Relaxed point defects in YTaP2SO12 (Cc)

Each is one defect in a periodic cell, named by the atoms that it adds and removes. Nearby atoms may have rearranged, and its site needn't be the most stable one. Unless it was free, the lattice is the bulk crystal's, which may come from another functional.

N in place of one O atom (NO71P12S6Ta6Y6, charge +1), loosely relaxed in r2SCAN:
102
Lattice="-5.2685 0 7.5921 -10.2218 0 -7.6001 -7.7452 -13.378 -0.004" pbc="T T T"
O -16.443 -11.648 -5.991
O -8.338 -0.654 -5.615
O -13.857 -6.976 -5.307
S -15.889 -12.636 -5.112
P -12.514 -7.756 -5.027
P -10.221 -4.295 -4.996
O -14.466 -12.468 -4.918
O -12.83 -9.212 -4.883
O -11.469 -3.495 -4.894
O -8.945 -3.312 -4.865
Y -12.913 -11.152 -3.873
N -16.754 -12.469 -3.771
O -17.62 -9.53 -3.846
O -10.023 -5.22 -3.765
Y -12.895 -2.207 -3.809
O -11.927 -7.195 -3.672
O -10.751 -1.371 -3.181
O -8.618 -0.149 -2.854
Ta -18.093 -10.951 -2.692
O -14.444 -10.294 -2.595
Ta -10.388 -6.685 -2.554
O -13.043 -12.807 -2.416
O -11.57 -10.225 -2.359
O -14.175 -1.25 -2.354
S -9.963 -0.697 -2.197
O -12.572 -3.573 -2.122
O -18.376 -12.84 -1.732
O -16.575 -10.798 -1.481
O -8.76 -6.418 -1.538
O -3.572 -0.968 -1.505
O -19.183 -10.061 -1.419
P -15.179 -10.097 -1.312
O -10.734 -8.252 -1.33
O -11.398 -5.601 -1.335
S -10.925 -9.724 -1.183
P -7.416 -5.669 -1.223
P -15.093 -1.239 -1.182
P -4.953 -0.245 -1.223
O -13.878 -5.542 -1.148
P -12.659 -4.681 -1.132
O -9.49 -1.519 -1.129
O -9.628 -10.339 -1.012
O -15.406 -8.657 -0.96
O -17.312 -5.581 -0.822
O -7.727 -4.27 -0.794
O -5.956 -1.284 -0.842
O -14.436 -10.81 -0.119
Y -15.478 -6.682 -0.071
O -12.395 -12.68 0.001
Y -7.814 -11.165 0.004
O -11.775 -9.893 0.018
O -20.127 -8.237 -0.011
O -6.72 -6.427 -0.037
O -4.098 -5.394 -0.021
O -14.42 -2.113 -0.029
Y -7.672 -2.3 0.087
O -12.506 -4.015 0.317
Ta -12.982 -11.234 1.145
Ta -5.194 -6.794 1.149
O -8.034 -9.417 1.327
O -15.274 -4.975 1.3
O -7.964 -0.503 1.321
O -9.214 -12.087 1.365
O -13.927 -7.453 1.403
O -9.245 -3.053 1.384
Ta -13.168 -2.56 1.379
O -16.831 -7.436 1.461
O -6.124 -2.942 1.607
O -13.997 -12.377 2.28
O -11.417 -11.387 2.294
O -13.588 -9.644 2.306
O -6.248 -7.935 2.257
O -5.828 -5.209 2.334
O -11.479 -2.402 2.288
P -15.353 -13.129 2.55
P -7.656 -8.582 2.494
P -10.098 -12.193 2.557
S -13.547 -8.175 2.594
P -10.117 -3.203 2.579
S -5.793 -3.778 2.742
O -8.631 -7.52 2.861
O -10.489 -4.616 2.894
O -2.718 -0.226 2.907
O -16.36 -12.13 3.002
O -12.201 -7.818 2.985
O -4.467 -3.467 3.238
O -14.505 -7.942 3.712
O -7.282 -0.761 3.728
O -9.375 -11.494 3.774
Y -10.431 -6.629 3.771
O -6.809 -3.607 3.819
O -9.427 -2.526 3.82
Ta -7.853 -2.135 4.961
O -10.414 -8.348 5.141
O -8.887 -5.833 5.243
O -11.828 -5.742 5.155
O -6.217 -1.947 6.037
O -8.419 -3.684 6.196
P -10.256 -9.17 6.365
S -8.43 -5.162 6.431
O -11.392 -10.077 6.7
O -12.881 -13.246 6.942

N in place of one O atom (NO71P12S6Ta6Y6, atomic moments summing to 0.7 μB), loosely relaxed in r2SCAN:
102
Lattice="-5.2685 0 7.5921 -10.2218 0 -7.6001 -7.7452 -13.378 -0.004" pbc="T T T"
O -16.45 -12.008 -6.224
O -13.833 -6.938 -5.329
O -8.214 -0.777 -5.297
S -15.945 -12.684 -5.055
P -12.497 -7.732 -5.099
P -10.026 -4.212 -5.069
O -14.588 -12.284 -4.745
O -12.823 -9.15 -4.75
O -11.053 -3.204 -4.678
Y -12.828 -11.13 -3.862
O -11.764 -7.039 -3.888
O -9.709 -5.169 -3.851
Y -12.853 -2.226 -3.865
N -16.864 -12.368 -3.843
O -17.524 -9.528 -3.777
Ta -18.026 -11.034 -2.66
Ta -10.273 -6.602 -2.687
O -12.977 -12.822 -2.469
O -14.292 -10.258 -2.537
O -12.995 -3.912 -2.466
O -14.289 -1.317 -2.526
O -11.367 -10.349 -2.355
O -11.375 -1.393 -2.377
O -11.304 -5.475 -1.554
O -16.453 -10.912 -1.534
O -19.066 -9.921 -1.477
O -10.879 -8.172 -1.488
O -8.718 -6.431 -1.537
O -3.557 -1.013 -1.537
O -18.66 -12.61 -1.443
P -15.114 -10.117 -1.305
P -7.383 -5.635 -1.292
P -12.665 -4.734 -1.277
P -15.122 -1.187 -1.301
P -4.911 -0.256 -1.266
S -10.864 -9.636 -1.212
S -10.872 -0.703 -1.218
O -15.44 -8.697 -0.967
O -17.245 -5.593 -0.96
O -7.716 -4.215 -0.958
O -9.503 -1.099 -0.96
O -9.5 -10.033 -0.94
O -13.692 -5.745 -0.895
O -5.949 -1.256 -0.884
Y -7.753 -11.149 -0.082
O -14.389 -10.807 -0.092
Y -15.499 -6.71 -0.079
O -6.669 -6.325 -0.07
O -12.347 -3.788 -0.053
Y -7.755 -2.228 -0.074
O -14.398 -1.889 -0.09
O -12.34 -12.678 -0.05
O -11.738 -9.851 -0.027
O -20.13 -8.207 -0.031
O -3.994 -5.404 -0.041
O -11.737 -0.971 -0.033
Ta -12.902 -11.243 1.117
Ta -5.181 -6.773 1.131
Ta -12.901 -2.349 1.1
O -9.153 -12.08 1.281
O -16.936 -7.609 1.264
O -15.628 -5.024 1.327
O -9.179 -3.138 1.273
O -7.876 -0.549 1.336
O -7.843 -9.522 1.382
O -14.017 -7.5 1.429
O -6.265 -3.011 1.43
O -13.936 -3.468 2.246
O -13.919 -12.382 2.256
O -11.33 -11.402 2.255
O -13.512 -9.672 2.306
O -6.207 -7.89 2.28
O -5.762 -5.184 2.308
O -11.352 -2.502 2.263
P -15.283 -13.125 2.532
P -9.999 -12.202 2.497
P -7.568 -8.646 2.548
P -10.008 -3.28 2.5
S -13.504 -8.203 2.573
S -5.752 -3.718 2.572
O -12.144 -7.796 2.845
O -8.618 -7.623 2.832
O -10.327 -4.699 2.842
O -4.39 -3.312 2.841
O -2.594 -0.24 2.838
O -16.302 -12.105 2.917
O -9.268 -11.514 3.715
Y -10.389 -6.684 3.728
O -9.289 -2.578 3.714
O -14.379 -7.992 3.76
O -6.625 -3.508 3.761
O -7.235 -0.703 3.754
Ta -7.798 -2.147 4.916
O -10.493 -8.357 5.136
O -11.811 -5.768 5.08
O -8.889 -5.898 5.22
O -8.395 -3.724 6.097
O -6.24 -1.975 6.064
P -10.191 -9.17 6.342
S -8.386 -5.194 6.368
O -12.97 -13.145 6.638
O -11.251 -10.158 6.708

N in place of one O atom (NO71P12S6Ta6Y6, charge -1), loosely relaxed in r2SCAN:
102
Lattice="-5.2685 0 7.5921 -10.2218 0 -7.6001 -7.7452 -13.378 -0.004" pbc="T T T"
O -16.395 -11.985 -6.264
O -13.827 -6.94 -5.329
O -8.214 -0.748 -5.311
P -12.494 -7.732 -5.09
P -10.032 -4.202 -5.055
S -15.972 -12.623 -5.028
O -14.566 -12.275 -4.811
O -12.817 -9.15 -4.74
O -11.066 -3.196 -4.674
N -16.879 -12.338 -3.851
Y -12.895 -11.153 -3.875
O -11.772 -7.035 -3.873
Y -12.856 -2.206 -3.853
O -17.492 -9.551 -3.815
O -9.728 -5.159 -3.832
Ta -17.929 -11.164 -2.769
Ta -10.287 -6.596 -2.667
O -12.989 -12.836 -2.467
O -14.318 -10.263 -2.523
O -12.983 -3.9 -2.457
O -14.302 -1.313 -2.516
O -11.379 -10.362 -2.368
O -11.372 -1.435 -2.357
O -19.037 -9.955 -1.531
O -10.864 -8.189 -1.495
O -8.719 -6.425 -1.53
O -11.311 -5.471 -1.527
O -3.56 -1.017 -1.535
O -18.652 -12.641 -1.449
O -16.483 -10.847 -1.447
P -15.138 -10.097 -1.288
P -7.378 -5.635 -1.297
P -15.135 -1.189 -1.288
P -4.92 -0.265 -1.264
S -10.858 -9.661 -1.225
P -12.665 -4.7 -1.248
S -10.87 -0.724 -1.21
O -9.498 -10.067 -0.956
O -15.383 -8.654 -0.961
O -17.235 -5.579 -0.962
O -7.707 -4.214 -0.958
O -13.699 -5.714 -0.882
O -5.948 -1.277 -0.882
O -9.504 -1.132 -0.944
O -14.387 -10.784 -0.076
O -20.111 -8.227 -0.054
Y -15.49 -6.692 -0.067
O -6.657 -6.329 -0.085
Y -7.758 -2.231 -0.064
O -14.417 -1.892 -0.081
O -12.361 -12.691 -0.047
Y -7.715 -11.16 -0.038
O -11.733 -9.863 -0.037
O -3.982 -5.404 -0.037
O -12.357 -3.759 -0.032
O -11.737 -0.978 -0.022
Ta -12.914 -11.242 1.116
Ta -5.164 -6.812 1.102
Ta -12.921 -2.289 1.146
O -9.158 -12.043 1.321
O -7.879 -9.466 1.35
O -16.922 -7.603 1.281
O -15.632 -5.014 1.342
O -9.179 -3.152 1.279
O -7.884 -0.55 1.342
O -14.009 -7.476 1.441
O -6.258 -3.017 1.43
O -11.366 -11.416 2.242
O -13.944 -12.37 2.263
O -13.521 -9.657 2.308
O -6.196 -7.899 2.259
O -5.761 -5.195 2.304
O -13.943 -3.457 2.271
O -11.353 -2.508 2.28
P -15.303 -13.115 2.536
P -10.012 -12.178 2.534
P -10.015 -3.293 2.503
P -7.562 -8.65 2.55
S -13.504 -8.192 2.581
S -5.748 -3.734 2.571
O -10.328 -4.714 2.843
O -4.387 -3.323 2.846
O -2.6 -0.231 2.849
O -16.332 -12.109 2.923
O -12.139 -7.795 2.85
O -8.586 -7.606 2.865
Y -10.377 -6.704 3.737
O -9.29 -2.594 3.717
O -9.38 -11.464 3.762
O -14.377 -7.977 3.767
O -6.625 -3.514 3.759
O -7.247 -0.699 3.757
Ta -7.801 -2.145 4.913
O -10.482 -8.359 5.13
O -11.817 -5.763 5.068
O -8.882 -5.891 5.222
O -8.4 -3.718 6.103
O -6.248 -1.989 6.064
P -10.139 -9.223 6.298
S -8.381 -5.188 6.371
O -13.007 -13.154 6.647
O -11.24 -10.163 6.682

N in place of one O atom (NO71P12S6Ta6Y6, charge +3), loosely relaxed in r2SCAN:
102
Lattice="-5.2685 0 7.5921 -10.2218 0 -7.6001 -7.7452 -13.378 -0.004" pbc="T T T"
O -16.194 -12.074 -6.5
S -15.512 -12.69 -5.401
O -13.756 -7.011 -5.408
O -8.15 -0.704 -5.162
P -12.486 -7.87 -5.038
P -10.261 -4.352 -4.972
O -8.906 -3.46 -4.962
O -11.4 -3.413 -4.795
O -12.954 -9.261 -4.722
N -16.25 -11.582 -4.167
Y -12.832 -11.23 -3.839
Y -12.876 -2.144 -3.758
O -11.84 -7.23 -3.747
O -10.002 -5.223 -3.713
O -17.692 -9.291 -3.65
O -17.218 -12.053 -3.534
O -10.593 -1.366 -3.006
O -14.826 -10.823 -2.706
O -13.057 -12.974 -2.511
Ta -10.361 -6.708 -2.547
Ta -18.58 -10.458 -2.433
O -11.774 -10.216 -2.211
O -12.711 -3.663 -2.184
O -14.088 -1.177 -2.235
S -9.995 -0.353 -2.206
O -18.597 -12.734 -1.631
O -8.75 -0.651 -1.585
O -8.783 -6.386 -1.456
O -3.561 -1.044 -1.512
O -16.889 -10.58 -1.37
P -15.357 -10.226 -1.376
O -11.449 -5.638 -1.373
O -10.781 -8.254 -1.292
O -15.201 -8.739 -1.248
P -7.381 -5.723 -1.178
P -12.733 -4.767 -1.186
P -4.929 -0.29 -1.246
S -11.074 -9.69 -1.068
O -13.935 -5.643 -1.125
O -7.567 -4.228 -1.135
P -15.103 -1.174 -1.144
O -9.824 -10.386 -0.851
O -17.316 -5.752 -0.794
O -19.596 -10.449 -0.736
O -5.916 -1.283 -0.73
O -14.589 -10.918 -0.195
O -12.359 -12.597 -0.129
O -4.12 -5.436 -0.088
Y -7.893 -11.124 -0.019
O -4.894 -8.173 0.027
Y -15.454 -6.855 -0.035
Y -7.679 -2.352 -0.009
O -11.951 -9.766 0.124
O -14.378 -1.909 0.107
O -6.817 -6.206 0.208
O -12.566 -4.049 0.253
Ta -13.062 -11.273 1.097
Ta -5.196 -6.683 1.245
O -9.259 -3.243 1.256
O -16.783 -7.806 1.416
O -15.498 -5.13 1.364
Ta -13.123 -2.642 1.371
O -8.101 -0.668 1.372
O -7.583 -9.554 1.468
O -13.838 -7.459 1.504
O -6.289 -3.086 1.527
O -9.108 -11.899 1.593
O -14.037 -12.516 2.131
O -19.372 -12.451 2.242
O -11.412 -2.507 2.242
O -11.484 -11.431 2.253
O -13.693 -9.719 2.304
P -15.379 -13.243 2.534
O -6.243 -7.726 2.456
O -5.506 -5.123 2.48
P -10.05 -3.322 2.525
P -7.577 -8.542 2.558
O -8.753 -7.62 2.606
P -10.125 -12.077 2.665
S -13.512 -8.267 2.66
S -5.753 -3.68 2.723
O -10.457 -4.717 2.922
O -16.314 -12.181 3.013
O -12.132 -8.058 3.065
O -4.499 -3.059 3.081
O -2.588 -0.127 3.058
O -9.313 -2.622 3.723
O -7.239 -0.814 3.735
O -14.436 -7.99 3.798
Y -10.382 -6.734 3.757
O -6.717 -3.61 3.841
O -9.593 -11.275 3.945
Ta -7.803 -2.195 4.97
O -9.683 -8.812 5.229
O -8.839 -5.948 5.202
O -11.717 -6.228 5.353
O -6.15 -1.999 6.05
O -8.322 -3.8 6.134
O -11.769 -9.745 6.433
S -8.395 -5.274 6.401
P -10.368 -9.27 6.572
O -13.061 -13.191 6.887

N in place of one O atom (NO71P12S6Ta6Y6, charge +2, atomic moments summing to 0.8 μB), loosely relaxed in r2SCAN:
102
Lattice="-5.2685 0 7.5921 -10.2218 0 -7.6001 -7.7452 -13.378 -0.004" pbc="T T T"
O -16.383 -11.624 -5.997
O -8.291 -0.634 -5.706
O -13.886 -6.967 -5.292
S -15.764 -12.658 -5.238
O -14.377 -12.459 -4.958
P -12.532 -7.736 -5.034
P -10.204 -4.287 -5.008
O -12.832 -9.2 -4.911
O -11.443 -3.474 -4.884
O -8.921 -3.304 -4.863
Y -12.839 -11.106 -3.857
N -16.673 -12.569 -3.762
O -19.564 -11.56 -3.782
O -17.652 -9.512 -3.823
O -10.008 -5.238 -3.801
Y -12.961 -2.27 -3.83
O -11.931 -7.202 -3.676
O -8.693 -0.294 -3.052
O -10.88 -1.403 -3.022
Ta -18.142 -10.878 -2.64
O -14.428 -10.285 -2.606
Ta -10.371 -6.7 -2.585
O -13.078 -12.797 -2.435
O -14.194 -1.26 -2.373
O -11.57 -10.199 -2.323
O -12.596 -3.591 -2.112
S -10.049 -0.723 -2.099
O -18.316 -12.812 -1.668
O -8.758 -6.405 -1.556
O -16.557 -10.831 -1.532
O -3.575 -0.933 -1.524
O -19.201 -10.017 -1.379
O -11.396 -5.622 -1.374
P -15.166 -10.096 -1.322
O -10.704 -8.24 -1.308
P -7.42 -5.655 -1.226
O -13.884 -5.598 -1.189
P -12.668 -4.738 -1.169
P -15.093 -1.25 -1.186
P -4.957 -0.217 -1.237
S -10.921 -9.7 -1.146
O -9.446 -1.498 -1.079
O -9.643 -10.349 -0.969
O -15.447 -8.668 -0.969
O -17.328 -5.54 -0.811
O -7.733 -4.257 -0.795
O -5.951 -1.257 -0.833
O -14.429 -10.801 -0.123
Y -15.505 -6.678 -0.083
O -12.38 -12.643 -0.028
Y -7.829 -11.174 -0.012
O -11.78 -9.853 0.049
O -20.161 -8.212 -0.008
O -6.737 -6.416 -0.033
O -4.116 -5.379 -0.003
O -14.394 -2.134 -0.045
Y -7.604 -2.32 0.141
O -12.508 -4.112 0.31
Ta -12.962 -11.227 1.151
Ta -5.22 -6.772 1.163
O -8.033 -9.45 1.344
O -15.25 -4.938 1.271
Ta -13.143 -2.654 1.324
O -7.96 -0.502 1.335
O -9.133 -12.133 1.418
O -13.967 -7.484 1.39
O -9.213 -3.065 1.393
O -16.865 -7.388 1.451
O -6.074 -2.932 1.667
O -11.468 -2.376 2.218
O -13.966 -12.388 2.269
O -11.369 -11.418 2.284
O -13.55 -9.651 2.321
O -6.267 -7.939 2.262
O -5.906 -5.227 2.346
P -7.675 -8.577 2.487
P -15.324 -13.134 2.561
P -10.07 -12.24 2.569
S -13.549 -8.175 2.583
P -10.11 -3.182 2.572
O -8.661 -7.524 2.839
S -5.822 -3.813 2.792
O -10.514 -4.581 2.904
O -2.698 -0.272 2.907
O -16.312 -12.124 3.033
O -12.213 -7.773 2.961
O -4.499 -3.578 3.334
O -14.506 -7.96 3.709
O -7.25 -0.771 3.733
Y -10.439 -6.6 3.765
O -6.86 -3.625 3.84
O -9.443 -2.484 3.811
Ta -7.865 -2.126 4.969
O -10.443 -8.342 5.134
O -11.821 -5.725 5.161
O -8.905 -5.832 5.263
O -6.225 -1.949 6.054
O -8.464 -3.666 6.198
P -10.301 -9.131 6.377
S -8.453 -5.144 6.443
O -11.41 -10.071 6.705
O -12.852 -13.259 6.959

Se in place of one P atom (O72P11S6SeTa6Y6, charge +1), loosely relaxed in r2SCAN:
102
Lattice="-5.2685 0 7.5921 -10.2218 0 -7.6001 -7.7452 -13.378 -0.004" pbc="T T T"
O -16.481 -11.915 -6.159
O -13.843 -6.991 -5.296
O -8.223 -0.72 -5.299
P -12.48 -7.739 -5.076
S -15.966 -12.637 -5.029
P -9.994 -4.163 -4.994
O -12.75 -9.185 -4.778
O -14.608 -12.22 -4.75
O -11 -3.147 -4.586
Y -12.8 -11.183 -3.935
O -17.467 -9.674 -3.851
O -16.84 -12.442 -3.836
O -11.768 -7.059 -3.846
O -9.693 -5.154 -3.803
Y -12.887 -2.31 -3.842
Ta -18.101 -11.121 -2.741
O -14.318 -10.007 -2.684
Ta -10.258 -6.603 -2.661
O -14.312 -1.377 -2.526
O -13.134 -12.729 -2.411
O -13.004 -3.986 -2.442
O -11.497 -10.34 -2.315
O -11.416 -1.464 -2.34
O -19.071 -9.957 -1.6
O -3.574 -0.885 -1.632
O -18.629 -12.661 -1.513
O -16.486 -11.082 -1.494
O -10.815 -8.208 -1.468
O -8.692 -6.465 -1.532
O -11.275 -5.491 -1.501
Se -15.201 -10.027 -1.337
P -7.362 -5.658 -1.293
P -15.121 -1.196 -1.29
P -4.948 -0.21 -1.273
S -10.856 -9.671 -1.215
P -12.636 -4.747 -1.223
S -10.869 -0.756 -1.219
O -15.786 -8.545 -1.069
O -9.506 -10.155 -1.042
O -9.5 -1.145 -0.975
O -17.26 -5.48 -0.934
O -7.703 -4.247 -0.936
O -5.907 -1.272 -0.868
O -13.644 -5.758 -0.786
O -12.376 -12.627 -0.051
Y -7.727 -11.161 -0.084
O -20.041 -8.196 -0.09
O -6.638 -6.363 -0.083
Y -7.732 -2.251 -0.079
O -14.4 -1.892 -0.072
O -14.38 -10.626 -0.015
O -11.66 -9.861 0.031
Y -15.532 -6.55 -0.015
O -4 -5.366 0.014
O -12.326 -3.753 -0.035
O -11.718 -0.939 -0.01
Ta -5.163 -6.798 1.128
Ta -12.898 -2.317 1.125
O -9.158 -12.167 1.234
Ta -12.811 -11.221 1.186
O -14.083 -7.651 1.334
O -16.926 -7.548 1.29
O -9.197 -3.084 1.258
O -7.809 -0.533 1.299
O -7.985 -9.513 1.365
O -15.635 -4.955 1.396
O -6.307 -3.08 1.463
O -6.195 -7.997 2.202
O -13.914 -12.328 2.258
O -11.295 -11.474 2.281
O -5.807 -5.256 2.344
O -13.9 -3.446 2.294
O -11.354 -2.465 2.288
O -13.357 -9.662 2.383
P -15.239 -13.146 2.522
P -9.979 -12.321 2.454
P -7.568 -8.695 2.531
S -13.488 -8.175 2.535
P -10.004 -3.24 2.496
S -5.79 -3.782 2.606
O -12.17 -7.623 2.745
O -10.297 -4.664 2.843
O -2.595 -0.341 2.803
O -16.294 -12.172 2.946
O -4.42 -3.391 2.86
O -8.542 -7.654 2.964
O -9.283 -11.605 3.678
O -14.365 -7.958 3.714
Y -10.36 -6.645 3.723
O -9.277 -2.533 3.703
O -7.154 -0.732 3.72
O -6.648 -3.553 3.805
Ta -7.804 -2.118 4.919
O -10.514 -8.363 5.097
O -11.799 -5.773 5.073
O -8.914 -5.851 5.269
O -8.47 -3.654 6.131
O -6.268 -1.944 6.1
P -10.183 -9.15 6.309
S -8.419 -5.125 6.406
O -12.915 -13.137 6.622
O -11.221 -10.134 6.73

Se in place of one P atom (O72P11S6SeTa6Y6, charge -1), loosely relaxed in r2SCAN:
102
Lattice="-5.2685 0 7.5921 -10.2218 0 -7.6001 -7.7452 -13.378 -0.004" pbc="T T T"
O -14.517 -8.126 -7.155
O -16.39 -11.876 -6.258
O -8.116 -0.657 -5.381
S -15.883 -12.566 -5.098
O -16.388 -7.834 -5.104
P -12.503 -7.519 -4.971
P -9.917 -4.188 -4.997
O -13.812 -6.669 -4.943
O -14.525 -12.14 -4.832
O -12.768 -8.97 -4.691
O -11.078 -3.307 -4.674
O -16.757 -12.39 -3.923
Y -12.848 -10.988 -3.869
O -17.613 -9.658 -3.937
O -19.542 -11.726 -3.84
O -11.607 -6.963 -3.785
O -9.586 -5.111 -3.759
Y -12.87 -2.308 -3.837
Ta -18.068 -11.07 -2.709
Ta -10.159 -6.543 -2.578
O -12.908 -12.75 -2.535
O -14.286 -10.205 -2.457
O -14.331 -1.389 -2.497
O -11.33 -1.384 -2.495
O -11.395 -10.218 -2.333
O -12.989 -3.925 -2.349
O -19.199 -10.062 -1.655
O -18.43 -12.715 -1.458
O -16.495 -10.839 -1.543
O -11.236 -5.43 -1.459
O -3.634 -1.018 -1.488
O -10.776 -8.118 -1.37
O -8.657 -6.327 -1.384
P -15.172 -10.047 -1.268
P -15.155 -1.254 -1.264
S -10.824 -0.8 -1.279
P -4.948 -0.17 -1.3
S -10.876 -9.588 -1.15
P -7.205 -5.736 -1.201
P -12.643 -4.778 -1.186
O -15.528 -8.623 -0.971
O -17.218 -5.498 -1.021
O -7.326 -4.254 -0.956
O -9.532 -1.371 -0.957
O -9.558 -10.096 -0.852
O -13.62 -5.856 -0.852
O -6.064 -1.096 -0.938
O -11.786 -1.007 -0.159
O -12.39 -12.583 -0.089
Y -7.787 -11.22 -0.073
Y -15.546 -6.659 -0.053
O -14.426 -1.967 -0.06
O -14.458 -10.688 -0.003
O -11.791 -9.781 0.01
O -6.565 -6.46 0.006
O -3.929 -5.337 0.015
Y -7.677 -2.28 -0.031
O -12.396 -3.85 0.07
Ta -12.895 -2.305 1.121
Ta -12.935 -11.202 1.154
O -7.564 -9.415 1.171
O -9.164 -12.107 1.318
O -17.08 -7.272 1.324
Ta -5.025 -6.807 1.272
O -9.071 -3.298 1.304
O -15.327 -4.998 1.36
O -7.985 -0.571 1.384
O -14.377 -7.761 1.51
O -6.14 -2.773 1.515
O -13.993 -12.366 2.223
O -11.259 -2.443 2.156
O -11.364 -11.513 2.256
O -5.977 -5.05 2.303
P -7.489 -8.636 2.448
O -13.893 -3.304 2.412
P -15.37 -13.084 2.535
P -10.039 -12.323 2.504
O -13.29 -9.635 2.472
O -12.257 -7.455 2.535
P -9.974 -3.274 2.492
S -13.523 -8.159 2.591
S -5.767 -3.645 2.612
O -8.638 -7.697 2.668
O -2.652 -0.38 2.741
O -16.358 -12.015 2.866
O -10.387 -4.646 2.93
O -4.37 -3.416 2.931
Y -10.357 -6.713 3.601
O -9.295 -2.508 3.677
O -6.63 -3.338 3.801
O -7.325 -0.597 3.812
O -14.195 -7.938 3.907
O -10.631 -8.829 4.312
Ta -7.841 -2.108 4.93
O -11.733 -6.095 5.14
O -8.927 -6.055 5.307
Se -10.649 -9.271 5.911
O -11.587 -10.65 5.952
O -8.499 -3.768 5.957
O -6.299 -2.001 6.121
S -8.406 -5.212 6.365
O -12.99 -13.222 6.706

Se in place of one P atom (O72P11S6SeTa6Y6, atomic moments summing to 0.9 μB), loosely relaxed in r2SCAN:
102
Lattice="-5.2685 0 7.5921 -10.2218 0 -7.6001 -7.7452 -13.378 -0.004" pbc="T T T"
O -16.429 -11.741 -6.155
O -8.322 -0.646 -5.459
O -13.893 -7.116 -5.256
S -15.916 -12.578 -5.1
P -12.453 -7.739 -5.091
P -9.97 -4.198 -5.021
O -14.494 -12.341 -4.91
O -12.566 -9.219 -4.885
O -11.104 -3.287 -4.699
Y -12.797 -11.18 -3.98
O -17.648 -9.691 -3.967
O -16.689 -12.378 -3.845
O -19.448 -11.838 -3.841
O -11.778 -7.077 -3.822
O -9.703 -5.171 -3.809
Y -12.892 -2.326 -3.848
O -14.668 -10.099 -3.242
Ta -18.071 -11.111 -2.734
Ta -10.232 -6.63 -2.649
O -14.35 -1.4 -2.55
O -11.407 -1.323 -2.451
O -13.068 -12.66 -2.361
O -12.896 -3.907 -2.332
O -11.86 -10.118 -2.207
O -19.176 -9.981 -1.66
Se -15.025 -10.006 -1.611
O -8.628 -6.431 -1.585
O -3.574 -0.908 -1.586
O -16.535 -10.848 -1.532
O -11.213 -5.498 -1.461
O -18.487 -12.657 -1.408
O -10.677 -8.218 -1.4
O -15.492 -8.446 -1.344
P -7.34 -5.591 -1.267
P -15.126 -1.26 -1.29
S -10.84 -0.761 -1.254
O -9.685 -10.395 -1.227
S -10.946 -9.673 -1.179
P -12.572 -4.757 -1.161
P -4.923 -0.164 -1.22
O -9.509 -1.283 -1.024
O -17.207 -5.494 -0.944
O -5.929 -1.208 -0.864
O -13.585 -5.798 -0.823
O -7.744 -4.218 -0.838
Y -7.815 -11.199 -0.116
O -20.131 -8.271 -0.098
Y -15.463 -6.631 -0.067
O -6.626 -6.345 -0.085
O -14.384 -1.999 -0.114
O -11.724 -1.006 -0.079
O -12.31 -12.648 0.017
O -3.943 -5.477 0.031
Y -7.703 -2.198 -0.007
O -11.586 -9.809 0.149
O -12.305 -3.83 0.092
O -14.317 -10.676 0.271
Ta -5.187 -6.865 1.132
Ta -12.913 -2.31 1.142
O -8.103 -9.457 1.221
O -9.073 -12.219 1.298
Ta -12.846 -11.224 1.252
O -14.162 -7.855 1.343
O -16.967 -7.386 1.267
O -15.395 -4.995 1.33
O -9.178 -2.98 1.343
O -7.764 -0.456 1.351
O -6.25 -3.083 1.5
O -6.297 -8.02 2.163
O -11.206 -11.481 2.341
O -5.834 -5.299 2.339
O -11.373 -2.408 2.322
O -13.803 -12.392 2.444
P -7.698 -8.695 2.434
O -13.925 -3.349 2.394
P -9.967 -12.393 2.477
P -10.031 -3.195 2.538
P -15.17 -13.135 2.614
O -13.154 -9.635 2.577
S -13.495 -8.188 2.576
S -5.806 -3.835 2.647
O -12.283 -7.408 2.737
O -2.635 -0.436 2.698
O -10.33 -4.635 2.808
O -8.66 -7.639 2.862
O -4.439 -3.489 2.979
O -16.201 -12.152 3.083
O -14.405 -7.98 3.741
Y -10.404 -6.598 3.73
O -6.719 -3.618 3.807
O -9.346 -2.546 3.794
O -7.167 -0.809 3.766
Ta -7.836 -2.154 4.971
O -10.601 -8.323 5.086
O -11.726 -5.598 5.126
O -8.864 -5.923 5.273
O -6.275 -2.01 6.124
O -8.49 -3.718 6.163
P -10.276 -9.179 6.257
S -8.382 -5.192 6.417
O -11.341 -10.155 6.629
O -12.903 -13.212 6.68
